Relaxed structures: C2/c Nb2O5(100) on Pnma LaGaO3(110)

2 cells of Nb2O5(100) on 1 of LaGaO3(110), with [001] along [001]; the film is strained by −0.6% and −2.3% in the plane and +1.1% along its normal. The learned potential PET-MAD placed the film on the substrate, for up to three pairs of terminations. DFT then relaxed up to 6 Å on each side of the interface, with the rest of the substrate held and the rest of the film rigid, and the same atoms of each slab alone.

The interface (18 Ga, 18 La, 24 Nb and 114 O atoms), relaxed in r2SCAN+rVV10:
174
Lattice="5.5103 0 0 0 9.5152 0 0 0 53.76" pbc="T T F"
O 5.102 1.419 7.419
La 2.829 1.563 7.519
O 1.742 3.719 7.546
O 1.872 9.005 7.632
Ga 0.242 0.059 8.482
Ga 2.757 4.683 8.666
O 4.142 5.788 9.094
La 2.728 7.884 9.531
O 3.957 0.415 9.629
O 3.316 3.125 9.612
La 0.157 3.271 9.551
O 0.288 8.027 9.648
O 1.26 1.199 9.652
O 1.483 5.425 9.847
Ga 5.452 6.349 10.6
Ga 2.823 1.587 10.748
O 4.006 7.24 11.564
O 5.127 4.717 11.698
La 5.478 9.436 11.721
O 1.574 2.729 11.803
O 2.393 0.014 11.865
O 4.303 2.026 11.92
La 2.724 4.856 11.967
O 1.244 6.99 12.062
Ga 0 3.183 12.932
Ga 2.755 7.941 12.932
O 4.277 8.883 13.768
La 2.784 1.526 13.954
O 1.233 4.294 14.007
O 3.137 6.325 14.013
O 0.382 1.625 14.094
O 3.988 3.656 14.099
La 0.028 6.424 14.153
O 1.522 8.583 14.338
Ga 0 0.01 15.174
Ga 2.755 4.767 15.174
O 3.988 0.952 16.01
La 5.482 3.11 16.196
O 1.522 5.878 16.25
O 2.374 3.209 16.336
O 4.277 5.24 16.341
O 5.129 7.91 16.255
La 2.727 8.009 16.395
O 1.233 0.652 16.581
Ga 2.755 1.594 17.416
Ga 0 6.352 17.416
O 4.277 2.536 18.252
La 2.784 4.695 18.438
O 1.233 7.463 18.492
O 3.137 9.494 18.497
La 0.028 0.078 18.637
O 0.382 4.794 18.578
O 3.988 6.825 18.583
O 1.522 2.236 18.823
Ga 0 3.178 19.659
Ga 2.755 7.936 19.659
O 3.988 4.12 20.494
O 5.129 1.563 20.739
La 5.482 6.279 20.68
O 1.522 9.047 20.734
O 2.374 6.378 20.82
O 4.277 8.409 20.826
La 2.727 1.662 20.879
O 1.233 3.821 21.065
Ga 5.492 0.019 21.914
Ga 2.764 4.756 21.938
O 4.324 5.695 22.723
O 3.14 3.103 22.885
La 2.773 7.824 22.85
O 3.929 0.423 23.045
O 1.173 1.131 23.019
La 0.033 3.295 23.117
O 0.366 7.969 23.136
O 1.578 5.446 23.394
Ga 2.732 1.652 24.087
Ga 0.004 6.312 24.215
O 3.944 7.248 24.96
O 4.343 1.985 25.133
O 2.29 0.065 25.242
O 1.602 2.868 25.223
O 5.119 4.705 25.222
La 5.422 9.388 25.163
La 2.624 4.946 25.721
O 1.194 7.049 25.747
Ga 2.694 7.98 26.147
Ga 5.366 3.147 26.287
La 2.833 1.478 27.288
O 0.424 1.754 27.348
O 3.788 3.6 27.293
O 3.737 8.624 27.436
O 1.7 5.103 28.241
O 4.453 5.718 28.615
O 1.695 0.162 28.927
O 4.279 0.875 29.162
O 2.172 2.72 29.343
Nb 3.454 4.171 29.312
Nb 0.516 1.523 29.502
Nb 0.608 6.111 29.467
Nb 3.488 8.594 29.545
O 2.224 7.219 29.616
O 5.044 3.307 29.699
O 5.16 7.831 29.767
O 3.072 4.712 31.131
O 0.413 5.532 31.233
O 0.499 0.926 31.309
O 3.201 9.355 31.296
O 3.985 2.507 32.541
O 1.244 3.089 32.601
O 3.986 7.198 32.593
O 1.223 7.803 32.565
Nb 2.74 4.042 32.902
Nb 5.463 1.553 33.004
Nb 5.489 6.287 32.975
Nb 2.706 8.767 32.992
O 4.565 0.045 33.822
O 1.81 0.751 33.826
O 4.577 4.791 33.81
O 1.838 5.512 33.812
O 0.099 2.419 34.899
O 2.857 3.129 34.9
O 0.099 7.176 34.899
O 2.857 7.886 34.9
Nb 1.959 1.627 35.742
Nb 4.706 3.901 35.749
Nb 1.959 6.384 35.742
Nb 4.706 8.659 35.749
O 0.677 0.112 36.127
O 3.439 0.685 36.137
O 0.677 4.869 36.127
O 3.439 5.443 36.137
O 1.523 2.314 37.475
O 4.263 3.229 37.478
O 1.523 7.072 37.475
O 4.263 7.986 37.478
O 2.334 0.103 38.812
O 5.093 0.682 38.824
O 2.334 4.86 38.812
O 5.093 5.439 38.824
Nb 1.066 1.644 39.201
Nb 3.813 3.92 39.206
Nb 1.066 6.401 39.201
Nb 3.813 8.678 39.206
O 0.168 3.131 40.05
O 0.168 7.888 40.05
O 2.918 2.42 40.051
O 2.918 7.178 40.051
O 3.961 0.04 41.133
O 1.209 0.75 41.133
O 3.961 4.797 41.133
O 1.209 5.507 41.133
Nb 3.064 1.537 41.975
Nb 0.312 4.01 41.967
Nb 3.064 6.295 41.975
Nb 0.312 8.768 41.967
O 4.54 2.49 42.373
O 1.785 3.058 42.38
O 4.54 7.247 42.373
O 1.785 7.816 42.38
O 2.638 0.847 43.712
O 5.386 4.703 43.701
O 2.638 5.605 43.712
O 5.386 9.461 43.701
Nb 2.542 1.434 45.499
O 0.923 2.615 45.457
O 3.667 2.973 45.456
Nb 5.285 4.093 45.479
Nb 2.542 6.191 45.499
O 0.923 7.372 45.457
O 3.667 7.73 45.456
Nb 5.285 8.851 45.479
O 1.23 0.264 46.335
O 3.998 0.568 46.347
O 1.23 5.021 46.335
O 3.998 5.326 46.347

The strained slab of C2/c Nb2O5(100) alone (24 Nb and 60 O atoms), relaxed in r2SCAN+rVV10:
84
Lattice="5.5103 0 0 0 9.5152 0 0 0 32" pbc="T T F"
O 1.702 0.222 7.15
O 4.454 0.595 7.16
O 1.728 4.933 7.164
O 4.479 5.396 7.167
Nb 0.583 1.438 7.996
O 4.816 2.953 7.977
Nb 3.334 4.117 7.995
Nb 0.575 6.188 7.988
O 2.05 7.38 7.972
Nb 3.341 8.868 8.001
O 2.06 2.617 8.13
O 4.816 7.71 8.133
O 0.41 0.826 9.781
O 3.207 4.719 9.783
O 0.451 5.587 9.778
O 3.162 9.478 9.785
O 4.024 2.491 11.109
O 1.269 3.051 11.107
O 4.025 7.248 11.105
O 1.268 7.808 11.112
Nb 5.503 1.525 11.504
Nb 2.751 4.009 11.5
Nb 5.504 6.284 11.499
Nb 2.75 8.768 11.503
O 1.84 0.745 12.35
O 1.844 5.501 12.349
O 4.593 0.04 12.352
O 4.597 4.799 12.351
O 0.118 2.416 13.431
O 2.877 3.126 13.432
O 0.118 7.173 13.431
O 2.877 7.883 13.432
Nb 1.979 1.624 14.274
Nb 4.725 3.898 14.281
Nb 1.979 6.381 14.274
Nb 4.725 8.656 14.281
O 0.697 0.109 14.66
O 3.459 0.682 14.67
O 0.697 4.866 14.66
O 3.459 5.44 14.67
O 1.543 2.312 16.008
O 4.283 3.226 16.01
O 1.543 7.069 16.008
O 4.283 7.983 16.01
O 2.354 0.1 17.345
O 2.354 4.857 17.345
O 5.113 0.679 17.356
O 5.113 5.436 17.356
Nb 1.086 1.641 17.734
Nb 3.832 3.917 17.739
Nb 1.086 6.398 17.734
Nb 3.832 8.675 17.739
O 2.938 2.417 18.583
O 0.188 3.128 18.583
O 2.938 7.175 18.583
O 0.188 7.886 18.583
O 3.981 0.037 19.665
O 1.229 0.747 19.666
O 3.981 4.795 19.665
O 1.229 5.505 19.666
Nb 3.084 1.534 20.508
Nb 0.332 4.007 20.5
Nb 3.084 6.292 20.508
Nb 0.332 8.765 20.5
O 4.559 2.487 20.906
O 1.805 3.055 20.913
O 4.559 7.245 20.906
O 1.805 7.813 20.913
O 2.657 0.844 22.245
O 5.405 4.7 22.233
O 2.657 5.602 22.245
O 5.405 9.458 22.233
Nb 2.561 1.431 24.031
O 0.943 2.612 23.99
O 3.687 2.97 23.989
Nb 5.304 4.09 24.012
Nb 2.561 6.188 24.031
O 0.943 7.37 23.99
O 3.687 7.727 23.989
Nb 5.304 8.848 24.012
O 1.25 0.261 24.868
O 4.017 0.566 24.88
O 1.25 5.018 24.868
O 4.017 5.323 24.88

The interface (18 Ga, 18 La, 24 Nb and 114 O atoms), relaxed in r2SCAN+rVV10:
174
Lattice="5.5103 0 0 0 9.5152 0 0 0 53.76" pbc="T T F"
O 2.406 6.041 7.431
O 4.608 8.413 7.506
La 0.14 6.249 7.563
O 4.757 4.139 7.693
Ga 3.097 4.709 8.486
Ga 5.481 9.45 8.683
O 1.237 1.104 9.326
La 2.917 7.907 9.511
O 4.123 5.893 9.583
La 0.02 3.222 9.732
O 3.028 3.272 9.701
O 0.554 7.936 9.701
O 4.084 0.525 9.783
O 1.294 5.295 9.791
Ga 2.732 1.595 10.635
Ga 0.038 6.351 10.829
O 4.102 7.419 11.642
O 1.475 2.617 11.802
O 2.372 0.034 11.852
La 5.49 0.003 11.859
O 4.228 2.115 11.919
O 5.122 4.748 11.883
La 2.717 4.785 11.892
O 1.328 6.92 12.149
Ga 0 3.183 12.984
Ga 2.755 7.941 12.984
O 4.277 8.883 13.82
La 2.784 1.526 14.006
O 0.382 1.625 14.146
O 1.233 4.294 14.059
O 3.137 6.325 14.064
O 3.988 3.656 14.151
La 0.028 6.424 14.204
O 1.522 8.583 14.39
Ga 0 0.01 15.226
Ga 2.755 4.767 15.226
O 3.988 0.952 16.062
La 5.482 3.11 16.248
O 1.522 5.878 16.301
O 5.129 7.91 16.307
O 2.374 3.209 16.388
O 4.277 5.24 16.393
La 2.727 8.009 16.447
O 1.233 0.652 16.633
Ga 2.755 1.594 17.468
Ga 0 6.352 17.468
O 4.277 2.536 18.304
La 2.784 4.695 18.49
O 1.233 7.463 18.544
O 3.137 9.494 18.549
O 0.382 4.794 18.63
O 3.988 6.825 18.635
La 0.028 0.078 18.689
O 1.522 2.236 18.875
Ga 0 3.178 19.71
Ga 2.755 7.936 19.71
O 3.988 4.12 20.546
La 5.482 6.279 20.732
O 5.129 1.563 20.791
O 1.522 9.047 20.786
La 2.727 1.662 20.931
O 2.374 6.378 20.872
O 4.277 8.409 20.878
O 1.233 3.821 21.117
Ga 0.012 0 21.93
Ga 2.717 4.775 21.96
O 4.136 5.796 22.876
O 1.287 1.064 23.031
O 0.391 7.948 23.037
La 2.811 7.941 23.021
O 4.057 0.57 23.092
La 0.001 3.187 23.146
O 3.095 3.173 23.098
O 1.361 5.257 23.285
Ga 0.011 6.365 24.11
Ga 2.796 1.59 24.292
La 0.105 0.084 25.154
O 1.543 6.872 25.245
O 4.344 7.54 25.225
O 2.53 9.419 25.167
O 1.382 2.567 25.263
O 5.041 4.754 25.307
O 4.305 2.125 25.38
La 2.669 4.681 25.386
Ga 2.695 7.929 26.323
Ga 5.474 3.174 26.449
O 1.158 4.356 27.342
O 3.186 6.375 27.325
La 0.118 6.463 27.251
O 1.161 8.739 27.338
O 4.602 2.872 28.152
O 1.837 2.313 28.688
O 4.607 7.863 28.906
O 1.627 7.063 29.229
O 5.015 5.265 29.332
Nb 0.902 3.884 29.358
Nb 0.88 8.904 29.391
Nb 3.52 1.836 29.452
Nb 3.402 6.508 29.518
O 2.607 0.135 29.619
O 5.179 0.8 29.564
O 2.463 4.723 29.775
O 3.348 2.455 31.191
O 0.477 3.306 31.155
O 0.626 8.267 31.235
O 3.442 7.142 31.3
O 1.41 5.545 32.524
O 4.157 0.238 32.555
O 1.411 0.848 32.594
O 4.169 4.948 32.582
Nb 0.16 4.008 32.907
Nb 0.141 8.784 32.943
Nb 2.915 1.748 32.97
Nb 2.892 6.491 32.995
O 4.769 2.533 33.8
O 2.009 3.259 33.791
O 4.752 7.287 33.803
O 1.99 8 33.8
O 0.283 0.158 34.883
O 3.034 0.867 34.882
O 0.283 4.915 34.883
O 3.034 5.625 34.882
Nb 4.895 1.659 35.725
Nb 2.131 4.143 35.732
Nb 4.895 6.417 35.725
Nb 2.131 8.9 35.732
O 0.865 2.601 36.121
O 3.613 3.175 36.111
O 0.865 7.358 36.121
O 3.613 7.932 36.111
O 1.689 0.057 37.461
O 4.459 0.972 37.459
O 1.689 4.815 37.461
O 4.459 5.729 37.459
O 2.519 2.604 38.807
O 5.27 3.183 38.795
O 2.519 7.362 38.807
O 5.27 7.941 38.795
Nb 4.002 1.642 39.185
Nb 1.238 4.123 39.19
Nb 4.002 6.4 39.185
Nb 1.238 8.881 39.19
O 3.104 0.155 40.033
O 0.343 0.866 40.034
O 3.104 4.913 40.033
O 0.343 5.624 40.034
O 4.145 2.536 41.117
O 1.386 3.246 41.116
O 4.145 7.294 41.117
O 1.386 8.004 41.116
Nb 0.489 1.749 41.959
Nb 3.248 4.034 41.951
Nb 0.489 6.506 41.959
Nb 3.248 8.791 41.951
O 4.721 0.228 42.364
O 1.965 0.796 42.357
O 4.721 4.986 42.364
O 1.965 5.554 42.357
O 0.063 2.439 43.696
O 2.811 3.341 43.684
O 0.063 7.196 43.696
O 2.811 8.098 43.684
O 1.093 0.314 45.439
O 3.859 0.671 45.441
O 1.093 5.071 45.439
O 3.859 5.429 45.441
Nb 5.477 1.852 45.482
Nb 2.71 3.951 45.462
Nb 5.477 6.61 45.482
Nb 2.71 8.708 45.462
O 1.423 2.718 46.331
O 4.166 3.022 46.319
O 1.423 7.475 46.331
O 4.166 7.78 46.319

The interface (18 Ga, 18 La, 24 Nb and 114 O atoms), relaxed in r2SCAN+rVV10:
174
Lattice="5.5103 0 0 0 9.5152 0 0 0 53.76" pbc="T T F"
O 5.397 8.693 6.983
La 0.134 6.468 7.349
O 2.514 6.509 7.557
O 0.97 4.206 7.687
Ga 0.012 0.022 8.523
Ga 2.568 4.84 8.513
O 4.361 5.676 9.225
O 1.175 1.106 9.444
O 4.014 0.464 9.541
O 3.152 3.285 9.498
La 2.814 7.848 9.52
O 0.387 7.913 9.549
La 0.051 3.336 9.604
O 1.58 5.501 10.006
Ga 2.762 1.634 10.485
Ga 0.005 6.353 10.72
O 3.995 7.277 11.507
La 5.508 0.012 11.713
O 1.499 2.657 11.7
O 2.408 0.038 11.754
O 4.237 2.099 11.807
O 5.149 4.754 11.782
La 2.75 4.775 11.918
O 1.208 7.063 12.095
Ga 0 3.183 12.888
Ga 2.755 7.941 12.888
O 4.277 8.883 13.724
La 2.784 1.526 13.91
O 0.382 1.625 14.05
O 1.233 4.294 13.963
O 3.137 6.325 13.969
O 3.988 3.656 14.055
La 0.028 6.424 14.109
O 1.522 8.583 14.294
Ga 0 0.01 15.13
Ga 2.755 4.767 15.13
O 3.988 0.952 15.966
La 5.482 3.11 16.152
O 1.522 5.878 16.206
O 5.129 7.91 16.211
O 2.374 3.209 16.292
O 4.277 5.24 16.297
La 2.727 8.009 16.351
O 1.233 0.652 16.537
Ga 2.755 1.594 17.372
Ga 0 6.352 17.372
O 4.277 2.536 18.208
La 2.784 4.695 18.394
O 1.233 7.463 18.448
O 0.382 4.794 18.534
O 3.988 6.825 18.539
O 3.137 9.494 18.453
La 0.028 0.078 18.593
O 1.522 2.236 18.779
Ga 0 3.178 19.615
Ga 2.755 7.936 19.615
O 3.988 4.12 20.45
La 5.482 6.279 20.636
O 5.129 1.563 20.695
O 1.522 9.047 20.69
La 2.727 1.662 20.835
O 2.374 6.378 20.776
O 4.277 8.409 20.782
O 1.233 3.821 21.021
Ga 0.004 0.006 21.861
Ga 2.763 4.761 21.868
O 4.312 5.667 22.636
O 1.28 1.098 22.913
La 2.77 7.901 22.861
O 4.023 0.532 23.045
O 3.115 3.149 22.982
La 0.001 3.199 23.004
O 0.36 7.942 22.994
O 1.538 5.412 23.297
Ga 5.501 6.337 24.062
Ga 2.751 1.568 24.223
O 3.917 7.127 24.823
O 1.481 2.718 25.149
O 5.054 4.728 25.127
La 5.488 9.422 25.093
O 2.366 9.423 25.182
O 4.296 2.079 25.339
La 2.676 4.862 25.323
O 1.238 7.014 25.538
Ga 5.486 3.179 26.141
Ga 2.936 7.938 26.27
O 4.521 8.65 26.948
O 3.021 6.314 27.443
O 0.536 4.117 27.552
La 0.029 6.504 27.563
O 1.515 7.865 28.828
O 4.273 2.664 28.875
O 1.647 2.431 29.293
Nb 0.257 3.644 29.548
O 4.449 7.718 29.457
O 4.206 5.12 29.588
Nb 2.918 6.403 29.587
O 1.337 5.313 29.663
Nb 3.184 1.644 30.172
Nb 0.406 8.685 30.192
O 4.923 0.72 30.315
O 2.172 0.139 30.432
O 0.065 3.399 31.492
O 2.772 6.943 31.491
O 2.956 2.516 31.798
O 0.226 7.88 31.866
O 3.704 0.141 32.98
O 0.942 0.764 32.994
O 3.741 4.954 33.012
O 0.981 5.438 33.026
Nb 5.211 3.943 33.291
Nb 2.452 6.464 33.292
Nb 2.434 1.675 33.463
Nb 5.183 8.73 33.484
O 4.314 2.473 34.238
O 1.518 3.17 34.236
O 4.255 7.237 34.241
O 1.56 7.942 34.245
O 5.327 0.095 35.325
O 2.575 0.805 35.327
O 5.327 4.853 35.325
O 2.575 5.563 35.327
Nb 4.423 1.577 36.175
Nb 1.677 4.061 36.168
Nb 4.423 6.335 36.175
Nb 1.677 8.818 36.168
O 0.395 2.546 36.554
O 3.157 3.119 36.564
O 0.395 7.303 36.554
O 3.157 7.877 36.564
O 3.981 0.905 37.904
O 1.241 4.749 37.902
O 3.981 5.663 37.904
O 1.241 9.506 37.902
O 2.052 2.537 39.238
O 2.052 7.295 39.238
O 4.811 3.116 39.25
O 4.811 7.874 39.25
Nb 3.53 1.597 39.633
Nb 0.784 4.078 39.628
Nb 3.53 6.354 39.633
Nb 0.784 8.836 39.628
O 2.635 0.097 40.477
O 5.396 0.807 40.477
O 2.635 4.854 40.477
O 5.396 5.565 40.477
O 3.679 2.474 41.559
O 0.927 3.184 41.56
O 3.679 7.232 41.559
O 0.927 7.942 41.56
Nb 0.03 1.687 42.394
Nb 2.782 3.971 42.402
Nb 0.03 6.444 42.394
Nb 2.782 8.729 42.402
O 4.257 0.166 42.8
O 1.503 0.735 42.807
O 4.257 4.924 42.8
O 1.503 5.492 42.807
O 5.103 2.38 44.127
O 2.355 3.281 44.139
O 5.103 7.137 44.127
O 2.355 8.039 44.139
O 0.641 0.291 45.884
O 3.385 0.649 45.883
Nb 5.002 1.77 45.906
Nb 2.259 3.868 45.925
O 0.641 5.049 45.884
O 3.385 5.407 45.883
Nb 5.002 6.527 45.906
Nb 2.259 8.626 45.925
O 0.948 2.698 46.762
O 3.715 3.003 46.774
O 0.948 7.455 46.762
O 3.715 7.76 46.774
